Relaxed surfaces of MgBeZnTe3 (P31)

Miller indices refer to the conventional cell with roughly a = 7.4 Å, c = 31.4 Å. A slab's termination, or an adsorbate's site, needn't be the most stable one. Unless it was free, the lattice is the bulk crystal's, which may come from another functional.

A (10-10) slab (18 Be, 18 Mg, 54 Te and 18 Zn atoms), relaxed in r2SCAN+rVV10 with the first 36 atoms held:
108
Lattice="7.4144 0 0 0 31.3781 0 0 0 25.3562" pbc="T T F"
Te 1.196 16.479 11.538
Te 1.237 23.511 11.467
Te 6.191 30.411 11.462
Be 1.205 14.016 11.627
Be 1.22 21.021 11.598
Be 6.216 27.923 11.594
Zn 3.794 0.101 11.721
Be 6.233 3.557 11.667
Te 6.314 6.019 11.704
Be 1.15 7.004 11.679
Be 6.251 10.562 11.695
Zn 3.621 17.512 11.738
Zn 3.694 24.493 11.704
Te 3.891 27.123 11.739
Te 3.925 2.735 11.756
Te 1.048 9.492 11.767
Te 6.356 13.052 11.775
Te 3.499 20.152 11.773
Te 0.011 2.76 13.628
Te 2.438 6.205 13.619
Te 4.959 9.693 13.581
Te 2.436 13.194 13.581
Te 7.394 20.304 13.593
Te 0.031 27.236 13.612
Zn 4.929 7.052 13.705
Zn 2.471 10.561 13.712
Mg 7.412 0.001 13.767
Zn 2.506 3.575 13.808
Zn 4.922 14.034 13.784
Mg 0 17.549 13.798
Mg 0.007 24.462 13.777
Te 4.792 16.664 13.938
Zn 4.857 21.02 13.862
Zn 2.572 27.971 13.853
Te 2.663 30.612 13.942
Te 4.761 23.654 13.958
Te 3.55 2.876 6.978
Te 6.086 6.198 7.02
Te 1.365 9.675 7.003
Te 6.039 13.211 7.006
Te 3.814 20.35 6.996
Te 3.661 27.345 7.006
Te 0.869 16.845 7.329
Te 0.914 23.702 7.369
Te 6.535 30.621 7.359
Mg 4.102 0.369 7.815
Zn 6.653 10.858 7.785
Mg 3.393 24.761 7.795
Zn 5.779 3.794 7.862
Zn 0.801 7.321 7.851
Zn 0.747 14.355 7.867
Mg 3.321 17.843 7.895
Zn 1.624 21.301 7.926
Zn 5.869 28.208 7.953
Mg 2.461 3.48 9.444
Mg 5.025 7.043 9.435
Mg 2.522 28.015 9.447
Be 7.322 0.042 9.512
Mg 2.387 10.412 9.464
Mg 4.99 13.953 9.473
Be 0.085 17.482 9.549
Mg 4.933 20.901 9.462
Be 0.008 24.435 9.514
Te 7.235 2.561 9.639
Te 5.127 9.822 9.636
Te 2.299 13.209 9.595
Te 5.102 23.664 9.639
Te 2.335 6.275 9.662
Te 5.111 16.753 9.677
Te 0.158 19.984 9.653
Te 7.366 26.927 9.654
Te 2.3 30.769 9.664
Be 3.611 0.052 16.044
Te 3.576 2.563 16.037
Mg 6.21 3.499 16.048
Te 6.021 6.286 15.989
Mg 1.302 7.057 16.038
Te 1.397 9.836 16.034
Mg 6.078 10.442 16.044
Te 6.092 13.229 16.024
Te 1.417 23.654 16.027
Be 3.71 24.451 16.04
Mg 6.226 27.99 16.047
Mg 1.352 13.981 16.05
Te 1.397 16.771 16.059
Be 3.781 17.484 16.066
Te 3.842 19.983 16.079
Mg 1.189 20.891 16.059
Te 3.63 26.934 16.06
Te 5.988 30.752 16.067
Be 4.434 7.213 17.509
Be 4.614 14.265 17.543
Be 5.331 21.241 17.488
Be 2.074 28.108 17.452
Zn 0.425 0.4 17.583
Be 2.21 3.775 17.569
Be 2.969 10.78 17.572
Zn 6.937 17.763 17.577
Zn 7.137 24.78 17.607
Te 4.902 23.537 17.974
Te 2.542 30.394 17.975
Te 4.732 16.571 18.12
Te 2.545 6.018 18.278
Te 4.778 9.443 18.27
Te 2.723 13.04 18.264
Te 0.19 2.825 18.353
Te 7.246 20.19 18.363
Te 0.1 27.197 18.372

A (10-10) slab (18 Be, 18 Mg, 54 Te and 18 Zn atoms), relaxed in r2SCAN+rVV10 with the first 36 atoms held:
108
Lattice="7.4144 0 0 0 31.3781 0 0 0 25.3592" pbc="T T F"
Be 7.358 0.103 11.701
Mg 2.437 3.543 11.662
Te 2.283 6.317 11.724
Mg 4.955 7.089 11.658
Te 5.143 9.845 11.743
Mg 2.433 10.46 11.676
Te 2.306 13.22 11.734
Mg 4.97 14.002 11.675
Be 0.049 17.463 11.722
Mg 4.983 20.919 11.672
Be 7.391 24.476 11.7
Mg 2.459 28.008 11.657
Te 7.236 2.593 11.752
Te 5.101 16.777 11.777
Te 0.176 19.951 11.766
Te 5.097 23.679 11.752
Te 7.318 26.938 11.752
Te 2.292 30.763 11.778
Te 1.237 23.511 13.586
Te 6.191 30.411 13.581
Be 1.205 14.016 13.746
Te 1.196 16.479 13.657
Be 1.22 21.021 13.717
Be 6.216 27.923 13.713
Zn 3.794 0.101 13.841
Be 6.233 3.557 13.787
Te 6.314 6.019 13.824
Be 1.15 7.004 13.798
Be 6.251 10.562 13.815
Zn 3.694 24.493 13.823
Te 3.925 2.735 13.876
Te 1.048 9.492 13.886
Te 6.356 13.052 13.895
Zn 3.621 17.512 13.857
Te 3.499 20.152 13.893
Te 3.891 27.123 13.859
Te 4.804 16.447 7.066
Te 4.972 23.534 7.08
Te 2.544 30.378 7.069
Te 0.046 27.234 7.238
Te 0.197 2.827 7.315
Te 2.487 6.161 7.254
Te 7.292 20.167 7.315
Te 4.777 9.516 7.363
Te 2.623 13.079 7.387
Zn 0.549 0.358 7.913
Be 2.235 3.9 7.915
Be 4.645 14.229 7.865
Be 5.311 21.331 7.865
Zn 7.086 24.77 7.87
Be 2.114 28.198 7.885
Be 4.462 7.236 7.988
Be 2.878 10.787 7.968
Zn 6.856 17.709 7.95
Te 3.749 2.762 9.319
Te 6.155 6.21 9.324
Te 1.206 9.728 9.286
Te 6.193 13.177 9.303
Te 3.687 20.281 9.276
Te 3.74 27.206 9.326
Zn 6.266 3.558 9.449
Zn 1.25 7.093 9.374
Zn 6.096 10.544 9.367
Zn 1.274 14.029 9.437
Mg 3.754 17.499 9.408
Mg 3.759 24.413 9.403
Mg 3.667 31.349 9.397
Zn 1.095 20.972 9.493
Zn 6.326 27.971 9.492
Te 1.107 16.663 9.646
Te 6.352 30.628 9.642
Te 1.106 23.628 9.687
Te 0.019 2.744 15.737
Te 2.474 6.191 15.725
Te 4.959 9.7 15.704
Te 2.435 13.162 15.704
Te 7.387 20.328 15.703
Te 0.042 27.213 15.712
Zn 5.001 7.041 15.917
Zn 2.417 10.5 15.942
Zn 2.527 3.539 15.979
Zn 4.952 13.951 16.013
Te 4.837 16.625 16.014
Mg 0.06 17.571 15.989
Zn 4.819 20.966 16.049
Mg 0.026 24.413 15.984
Zn 2.6 27.943 16.027
Mg 7.347 31.354 15.974
Te 4.734 23.639 16.112
Te 2.638 30.609 16.057
Be 4.07 0.394 17.588
Mg 5.774 3.839 17.632
Mg 0.868 7.392 17.599
Mg 6.573 10.846 17.639
Be 3.385 17.727 17.56
Mg 1.721 21.218 17.649
Be 3.241 24.746 17.63
Mg 5.705 28.252 17.566
Mg 0.889 14.315 17.682
Te 3.443 2.582 18.243
Te 5.851 6.453 18.34
Te 4.009 19.895 18.286
Te 3.431 26.996 18.323
Te 1.602 9.886 18.356
Te 5.859 13.338 18.393
Te 1.334 16.909 18.363
Te 1.239 23.775 18.394
Te 6.079 30.822 18.373

A (2-1-11) slab (27 Be, 27 Mg, 81 Te and 27 Zn atoms), relaxed in r2SCAN+rVV10 with the first 54 atoms held:
162
Lattice="12.8421 0 0 6.4211 31.5963 0 0 0 23.9382" pbc="T T F"
Zn 9.922 6.144 10.847
Be 9.981 27.16 10.842
Mg 1.441 6.17 10.938
Mg 12.122 16.704 10.925
Mg 5.7 27.233 10.949
Zn 14.376 27.199 10.919
Be 5.637 6.08 10.976
Te 9.887 8.781 11.036
Be 3.645 16.613 10.964
Zn 7.807 16.654 11.032
Te 9.893 29.643 11.032
Te 12.001 19.46 11.082
Te 14.488 8.909 11.24
Te 16.62 19.087 11.231
Te 14.5 29.818 11.259
Te 5.592 8.536 11.394
Te 7.718 19.266 11.433
Te 18.458 29.947 11.459
Be 3.612 2.521 11.719
Zn 7.876 2.537 11.731
Be 5.658 13.052 11.727
Zn 9.956 13.069 11.738
Mg 12.117 23.572 11.714
Mg 12.105 2.5 11.775
Mg 14.304 13.035 11.755
Zn 7.852 23.595 11.786
Be 16.414 23.575 11.804
Te 7.722 5.165 11.911
Te 5.606 15.506 11.943
Te 12.055 26.345 11.886
Te 3.701 4.968 11.999
Te 8.041 26.215 12.027
Te 14.469 15.787 12.104
Te 12.002 5.24 12.23
Te 9.921 15.657 12.243
Te 16.377 26.011 12.174
Zn 7.798 9.483 12.486
Be 5.657 20.013 12.516
Mg 12.104 30.442 12.522
Mg 12.108 9.368 12.6
Be 3.641 9.476 12.556
Mg 14.315 19.905 12.558
Zn 7.948 30.537 12.571
Be 16.386 30.53 12.643
Te 5.625 1.601 12.72
Te 7.702 12.11 12.7
Zn 9.939 19.995 12.657
Te 5.606 22.5 12.687
Te 1.657 1.56 12.845
Te 3.772 11.947 12.865
Te 14.453 22.644 12.894
Te 9.885 1.394 13.04
Te 12.027 12.095 13.037
Te 9.904 22.595 13.097
Te 3.451 9.412 7.19
Te 5.623 20.018 7.322
Te 16.304 30.183 7.3
Te 8.019 9.514 7.41
Te 10.213 19.567 7.429
Te 8.088 30.451 7.434
Te 14.122 19.883 7.547
Te 11.98 9.074 7.602
Te 12.036 30.491 7.602
Zn 3.567 7.037 7.942
Zn 7.914 28.006 7.915
Be 16.375 27.959 7.877
Be 12.094 6.797 8.016
Te 1.349 5.648 8.099
Te 11.965 15.975 8.144
Be 9.972 17.345 8.056
Zn 14.129 17.431 8.058
Te 5.611 26.781 8.066
Te 10.098 5.509 8.189
Te 14.33 26.775 8.183
Te 7.892 16.238 8.324
Te 3.537 16.249 8.449
Te 10.038 26.584 8.362
Te 5.671 5.661 8.463
Mg 5.706 24.106 8.549
Mg 7.953 7.209 8.718
Be 12.04 13.664 8.727
Be 10.066 24.265 8.714
Zn 14.206 24.288 8.735
Zn 1.431 3.157 8.751
Be 10.022 3.221 8.752
Zn 14.225 9.762 8.765
Be 9.973 9.861 8.81
Zn 3.423 13.745 8.8
Mg 7.951 20.335 8.799
Be 12.081 20.324 8.803
Zn 16.36 20.342 8.849
Mg 18.537 30.794 8.814
Zn 14.298 30.962 8.839
Mg 5.658 9.809 8.851
Te 14.062 12.5 8.939
Te 12.012 22.959 8.905
Be 10.018 30.923 8.881
Te 12.005 2.017 8.966
Mg 5.722 17.932 9.03
Te 8.015 2.06 9.058
Te 10.107 12.41 9.095
Te 8.114 23.084 9.129
Mg 12.135 28.308 9.166
Te 3.527 1.836 9.285
Te 5.596 12.553 9.281
Te 16.274 22.972 9.403
Mg 7.899 13.913 9.862
Mg 5.713 3.357 10.025
Be 16.386 26.633 14.614
Be 12.049 5.53 14.742
Zn 3.475 5.577 14.717
Te 3.433 8.312 14.683
Te 5.562 18.969 14.707
Zn 7.927 26.541 14.732
Te 16.276 29.217 14.698
Mg 7.856 5.601 14.798
Zn 14.2 16.016 14.837
Mg 5.692 16.148 14.771
Be 10.044 16.085 14.782
Mg 12.145 26.658 14.799
Te 8.041 8.425 14.88
Te 10.21 18.65 14.903
Te 8.128 29.306 14.887
Te 11.984 8.09 15.073
Te 14.137 18.766 15.079
Te 12.033 29.476 15.114
Be 10.048 2.148 15.524
Zn 1.356 2.173 15.541
Be 12.075 12.683 15.489
Be 10.087 9.453 15.598
Zn 14.124 9.484 15.584
Zn 3.539 12.713 15.587
Be 12.134 19.969 15.554
Be 9.951 23.166 15.608
Mg 5.707 23.267 15.58
Zn 14.289 23.271 15.615
Mg 5.693 2.267 15.678
Te 1.263 4.786 15.73
Mg 7.853 12.773 15.68
Zn 16.268 20.093 15.734
Te 5.596 26.032 15.712
Mg 18.57 30.365 15.72
Be 9.987 30.594 15.662
Zn 14.307 30.632 15.666
Te 10.139 4.561 15.787
Mg 5.659 9.485 15.817
Te 11.983 15.109 15.774
Mg 7.919 19.923 15.798
Te 8.053 15.503 15.94
Te 14.496 25.863 15.865
Te 9.963 25.565 15.955
Te 5.557 4.975 16.083
Te 3.479 15.278 16.051
Te 12.034 22.116 16.4
Te 10.176 11.547 16.541
Te 14.106 11.789 16.532
Te 12.014 1.249 16.625
Te 3.443 1.041 16.696
Te 8.075 1.294 16.705
Te 8.013 22.347 16.823
Te 16.328 22.259 16.932
Te 5.597 11.845 16.976
